Relaxed surfaces of PbTi3O7 (C2/c)

Miller indices refer to the conventional cell with roughly a = 16.4 Å, b = 5.8 Å, c = 13.6 Å, beta = 125.6°. A slab's termination, or an adsorbate's site, needn't be the most stable one. Unless it was free, the lattice is the bulk crystal's, which may come from another functional.

A (10-1) slab (56 O, 8 Pb and 24 Ti atoms), relaxed in r2SCAN with the first 36 atoms held:
88
Lattice="5.7404 0 0 0 13.9527 0 0 0 28.8718" pbc="T T F"
O 1.414 6.462 11.708
O 1.457 13.439 11.708
O 4.269 6.712 12.123
O 4.342 13.689 12.123
Ti 1.345 3.027 12.193
Ti 1.525 10.003 12.193
O 5.692 1.839 12.727
O 2.866 1.868 12.72
O 0.004 8.844 12.72
O 2.919 8.815 12.727
Pb 4.181 4.458 12.986
Pb 4.43 11.435 12.986
O 1.398 4.163 13.692
O 1.472 11.139 13.692
Ti 4.473 0.769 13.92
Ti 4.138 7.745 13.92
O 5.676 6.63 14.41
O 2.935 13.606 14.41
O 2.806 6.659 14.461
O 0.064 13.635 14.461
Ti 1.268 5.543 14.952
Ti 1.602 12.52 14.952
O 4.342 2.15 15.18
O 4.269 9.126 15.18
Pb 1.56 1.854 15.886
Pb 1.31 8.83 15.886
O 0.049 4.474 16.145
O 2.821 11.45 16.145
O 2.874 4.445 16.152
O 5.736 11.421 16.152
Ti 4.395 3.285 16.679
O 1.399 6.576 16.749
Ti 4.215 10.262 16.679
O 1.472 13.553 16.749
O 4.284 6.826 17.163
O 4.327 13.803 17.163
O 2.985 8.511 7.797
O 5.718 8.573 7.8
O 1.608 4.162 8.62
Ti 1.5 9.173 8.551
Ti 4.392 7.636 8.685
O 1.518 10.943 8.679
Pb 4.38 11.453 9.213
Pb 4.072 3.599 9.321
O 2.944 6.477 9.579
O 5.674 6.466 9.556
O 0.053 13.254 9.612
O 2.951 13.234 9.69
Ti 1.342 5.098 9.991
O 4.272 1.559 10.231
O 4.333 8.574 10.246
Ti 1.533 12.219 10.22
O 1.453 8.717 10.45
O 1.415 1.758 10.561
Ti 5.713 0.609 10.967
O 0.081 4.097 11.113
O 2.713 4.141 11.141
Ti 2.835 7.467 11.14
Ti 2.859 0.672 11.193
O 0.184 11.038 11.199
O 2.802 11.021 11.209
Ti 5.738 7.602 11.311
Ti 0.003 12.663 17.561
O 3.028 2.171 17.731
Ti 2.881 5.64 17.679
O 2.939 9.244 17.663
O 5.557 9.227 17.673
Ti 2.906 12.798 17.731
O 5.659 2.215 17.758
Ti 0.027 5.703 17.904
O 4.325 4.554 18.311
O 4.288 11.548 18.422
O 1.469 4.753 18.641
O 1.407 11.691 18.626
Ti 4.208 8.046 18.652
Ti 4.398 1.215 18.881
O 2.79 7.031 19.182
O 5.688 7.011 19.26
O 0.066 13.799 19.316
O 2.796 13.788 19.293
Pb 1.669 2.713 19.551
Pb 1.361 8.812 19.659
O 4.222 9.322 20.193
Ti 1.349 12.629 20.187
O 4.132 2.15 20.251
Ti 4.24 11.092 20.321
O 0.022 11.692 21.071
O 2.756 11.754 21.074

A (20-1) slab (56 O, 8 Pb and 24 Ti atoms), relaxed in r2SCAN with the first 42 atoms held:
88
Lattice="5.7404 0 0 -2.8702 11.0513 0 0 0 31.2887" pbc="T T F"
Ti 2.893 0.069 11.615
O 4.327 1.33 11.725
O -1.472 9.844 11.751
Pb 1.56 3.701 11.889
Ti 1.268 7.222 13.331
Ti 4.395 4.381 13.377
O 0.049 0.125 13.487
O 2.874 0.152 13.498
O -0.064 8.418 13.542
O -0.08 2.889 13.571
O 3.066 2.889 13.571
O 2.874 5.626 13.643
O 2.806 8.411 13.6
O 0.049 5.653 13.654
Ti 4.395 1.397 13.764
Ti -1.602 9.607 13.81
Pb 1.56 2.077 15.253
O 4.327 4.448 15.417
O 1.399 6.985 15.39
Ti 2.893 5.709 15.526
O 4.342 1.42 15.644
O -1.472 9.968 15.645
Ti -0.023 5.679 15.762
O 1.472 4.403 15.899
O -1.457 6.939 15.872
Pb 1.31 9.311 16.036
Ti 4.473 1.781 17.478
Ti -1.525 9.99 17.525
O 2.821 5.735 17.634
O -0.004 5.762 17.646
O 0.064 2.977 17.689
O 2.935 2.97 17.747
O -0.195 8.499 17.718
O 2.95 8.499 17.718
O -0.049 0.212 17.802
O 2.866 0.184 17.79
Ti -1.525 7.007 17.911
Ti 1.602 4.165 17.957
Pb 1.31 7.687 19.4
O 4.342 1.544 19.537
O -1.457 10.058 19.564
Ti 2.848 0.268 19.674
O 2.222 9.625 7.378
O 1.759 2.209 7.597
Pb -1.906 7.805 7.684
O 3.914 4.337 7.822
Ti 2.232 3.904 8.198
O 1.68 5.734 8.447
O 0.12 8.445 8.891
Ti 1.552 9.819 8.926
Ti 1.584 1.354 9.194
O 2.93 0.155 9.35
O 0.094 0.179 9.469
O 0.35 3.272 9.484
O 2.616 8.157 9.506
Ti 4.61 4.199 9.621
O -0.743 6.081 9.581
Ti 0.963 6.937 9.585
O 2.886 3.204 9.755
O 1.503 1.371 11.219
O 1.429 9.921 11.169
Ti 5.7 0.071 11.398
Pb -1.853 7.351 11.39
O 4.332 4.474 11.549
O 1.367 6.835 11.475
O -1.461 6.914 19.739
O 1.503 4.553 19.814
Ti 0.04 0.265 19.891
Pb -1.017 4.037 19.899
O 1.441 1.467 20.12
O 1.367 10.017 20.07
O -0.016 8.184 21.534
Ti 1.907 4.451 21.703
O 3.613 5.307 21.707
Ti -1.74 7.189 21.668
O 5.646 0.158 21.82
O 0.254 3.231 21.783
O 2.52 8.115 21.805
O 2.811 0.182 21.938
Ti 1.286 10.034 22.095
Ti 1.318 1.568 22.363
O 2.751 2.942 22.398
O 1.19 5.653 22.841
Ti 0.638 7.484 23.091
O -1.043 7.051 23.467
Pb 4.776 3.583 23.605
O 1.112 9.179 23.692
O 0.649 1.763 23.911

A (11-1) slab (56 O, 8 Pb and 24 Ti atoms), relaxed in r2SCAN:
88
Lattice="8.7788 0 0 0.7266 11.3948 0 0 0 25.3184" pbc="T T F"
Pb 4.31 3.075 7.393
O 6.048 1.878 7.545
O 8.751 5.973 7.73
O 3.791 0.637 7.887
O 5.896 4.784 8.018
O 1.959 10.542 8.082
Pb 7.807 8.727 8.64
Ti 5.571 0.619 8.737
Ti 7.618 4.76 8.687
Ti 3.685 10.638 8.721
O 3.277 5.852 8.8
O 5.682 7.482 8.833
O 0.845 1.798 8.876
Ti 1.409 6.085 8.896
O 5.624 10.091 9.089
O 8.045 11.238 9.055
Ti 0.345 0.089 9.414
Ti 5.03 5.903 9.419
O 0.887 4.54 9.593
O 7.528 3.182 9.742
O 3.469 8.906 9.776
O 0.821 7.334 10.032
O 7.033 5.606 10.156
O 5.046 1.414 10.254
O 3.031 11.355 10.257
Ti 0.675 2.787 10.363
Ti 5.276 8.619 10.421
O 4.905 4.11 10.678
O 0.914 9.905 10.727
O 7.204 8.588 10.901
O 4.78 6.887 11.12
O 8.799 1.19 11.223
O 2.397 2.74 11.195
Ti 6.788 4.001 11.294
Ti 2.654 9.734 11.259
Ti 4.166 2.545 11.614
Ti 8.866 8.084 11.735
Pb 6.74 0.206 11.883
O 8.59 3.83 12.049
Pb 2.761 5.853 12.039
O 4.695 9.566 11.981
O 6.182 2.474 12.332
O 2.067 8.163 12.306
O 8.624 6.556 12.584
O 4.029 0.86 12.734
O 6.472 4.942 12.986
O 2.534 10.648 13.012
Pb 1.114 1.563 13.279
O 4.063 3.586 13.27
O 8.686 9.245 13.337
Pb 5.914 7.21 13.435
Ti 4.514 10.727 13.584
Ti 8.488 4.871 13.705
Ti 5.865 3.415 14.025
O 1.478 4.676 14.123
O 3.854 6.226 14.096
Ti 1.947 9.077 14.059
O 7.873 0.529 14.198
O 6.176 10.223 14.417
O 7.748 3.306 14.641
O 3.688 8.906 14.591
Ti 8.104 10.192 14.897
Ti 3.2 4.629 14.955
O 7.608 6.002 15.064
O 1.57 7.455 15.061
O 5.621 1.81 15.163
O 3.053 0.082 15.286
O 1.133 9.905 15.542
O 5.126 4.234 15.576
O 2.988 2.876 15.726
Ti 7.624 1.513 15.899
Ti 3.53 7.327 15.904
O 7.756 8.72 16.229
O 5.335 7.573 16.264
Ti 2.466 1.331 16.422
O 3.03 5.618 16.443
O 0.598 1.564 16.518
O 7.698 11.329 16.485
Ti 5.036 2.656 16.631
Ti 7.082 6.797 16.581
Ti 0.916 8.173 16.597
Pb 5.573 10.084 16.678
O 2.642 8.269 17.237
O 6.758 2.632 17.301
O 8.862 6.779 17.431
O 3.902 1.443 17.588
O 6.605 5.538 17.773
Pb 8.343 4.341 17.926

A (11-2) slab (84 O, 12 Pb and 36 Ti atoms), relaxed in r2SCAN with the first 58 atoms held:
132
Lattice="8.7788 0 0 2.6034 13.7658 0 0 0 28.828" pbc="T T F"
O 5.841 3.249 11.704
O 2.756 10.136 11.698
O 4.884 11.587 11.779
Ti 1.967 7.999 11.887
O 8.407 4.622 11.982
Ti 7.616 2.834 12.186
O 1.753 6.246 12.249
Ti 4.543 9.743 12.152
O 7.486 13.201 12.151
O 3.95 7.896 12.494
O 7.511 0.996 12.609
O 0.853 2.477 12.695
Ti 1.526 4.372 12.787
O 6.512 9.305 12.769
O 3.309 3.827 12.978
Ti 0.683 0.616 13.077
Pb 7.723 6.563 13.246
O 2.698 12.464 13.151
O 5.657 5.361 13.447
Pb 9.41 11.261 13.351
Ti 5.069 3.443 13.521
O 2.442 0.232 13.62
O 1.843 8.519 13.828
Ti 6.829 13.452 13.811
O 4.899 1.581 13.902
O 7.019 3.062 13.989
O 4.405 9.929 14.104
O 6.602 11.579 14.349
Ti 6.915 1.224 14.412
O 9.648 4.623 14.446
Ti 3.812 8.082 14.446
O 8.727 13.202 14.615
Ti 6.389 9.826 14.71
O 3.471 6.237 14.819
O 8.69 0.81 14.893
O 5.599 7.688 14.899
O 8.086 9.133 15.099
Pb 3.779 11.969 15.234
O 4.809 3.898 15.415
Ti 5.377 5.779 15.39
O 10.448 10.691 15.536
Ti 9.88 8.809 15.562
Pb 2.699 2.619 15.718
O 7.171 5.455 15.852
O 3.964 0.013 16.059
O 9.658 6.9 16.053
O 3.007 8.351 16.133
Ti 8.869 4.763 16.242
O 6.53 1.387 16.337
Ti 2.666 6.507 16.506
O 5.609 9.965 16.506
Ti 8.342 13.364 16.54
O 8.655 3.01 16.603
O 2.073 4.66 16.848
O 8.238 11.526 16.963
O 10.358 13.007 17.05
Ti 8.428 1.136 17.141
O 4.635 6.069 17.124
O 7.854 6.508 7.273
O 1.829 7.732 7.537
O 6.739 2.425 7.927
Ti 9.524 6.171 7.852
O 9.382 4.272 8.251
O 2.779 5.508 8.275
O 5.156 7.154 8.426
Ti 3.304 7.209 8.528
Pb 8.599 1.017 8.762
O 1.899 1.947 8.808
Ti 6.919 6.858 8.856
Ti 2.431 3.701 8.996
O 7.546 8.593 9.081
O 4.218 3.303 9.296
Pb 9.549 9.783 9.278
Ti 6.055 2.853 9.404
O 6.795 4.873 9.492
O 3.826 11.723 9.492
O 8.96 6.387 9.558
O 6.386 13.044 9.648
O 5.866 0.905 9.969
Ti 8.577 4.548 9.99
O 2.745 7.799 10.131
Ti 5.546 11.438 10.083
O 7.996 2.686 10.255
O 7.539 10.907 10.313
O 5.343 9.511 10.441
Ti 8.153 12.988 10.463
O 1.748 4.084 10.607
O 9.928 12.23 10.563
Pb 3.056 1.276 10.736
O 6.677 7.144 10.996
Ti 7.147 8.969 10.968
Ti 2.94 12.093 11.125
O 0.876 0.141 11.168
Pb 4.702 5.823 11.333
O 9.085 8.768 11.384
O 1.405 0.626 17.352
O 9.615 9.232 17.55
Ti 10.276 11.134 17.495
Pb 5.765 3.271 17.604
O 3.744 2.19 17.826
Pb 7.46 8.085 17.811
Ti 3.167 0.218 18.029
O 3.203 10.774 18.061
O 8.697 5.226 18.192
Ti 5.04 10.206 18.161
O 5.61 12.094 18.383
O 7.733 13.547 18.357
O 2.511 6.78 18.468
Ti 7.669 11.651 18.686
O 7.796 1.425 18.85
Ti 1.962 4.912 18.864
Ti 4.58 6.519 18.894
O 4.698 8.366 18.859
O 6.812 10.015 18.998
O 1.597 3.076 19.246
O 9.42 11.383 19.237
O 3.715 4.726 19.351
O 6.213 6.002 19.459
Pb 10.395 8.602 19.633
O 2.989 0.744 19.784
Ti 8.049 5.613 19.832
O 8.478 7.434 19.823
Ti 3.499 2.497 19.89
O 5.339 2.566 20.082
Pb 11.251 13.354 20.422
Ti 7.047 2.018 20.502
O 1.139 5.266 20.511
O 7.807 3.908 20.76
Ti 0.99 3.278 20.977
O 6.765 0.435 21.208
O 8.961 1.696 21.292
O 2.712 2.993 21.502
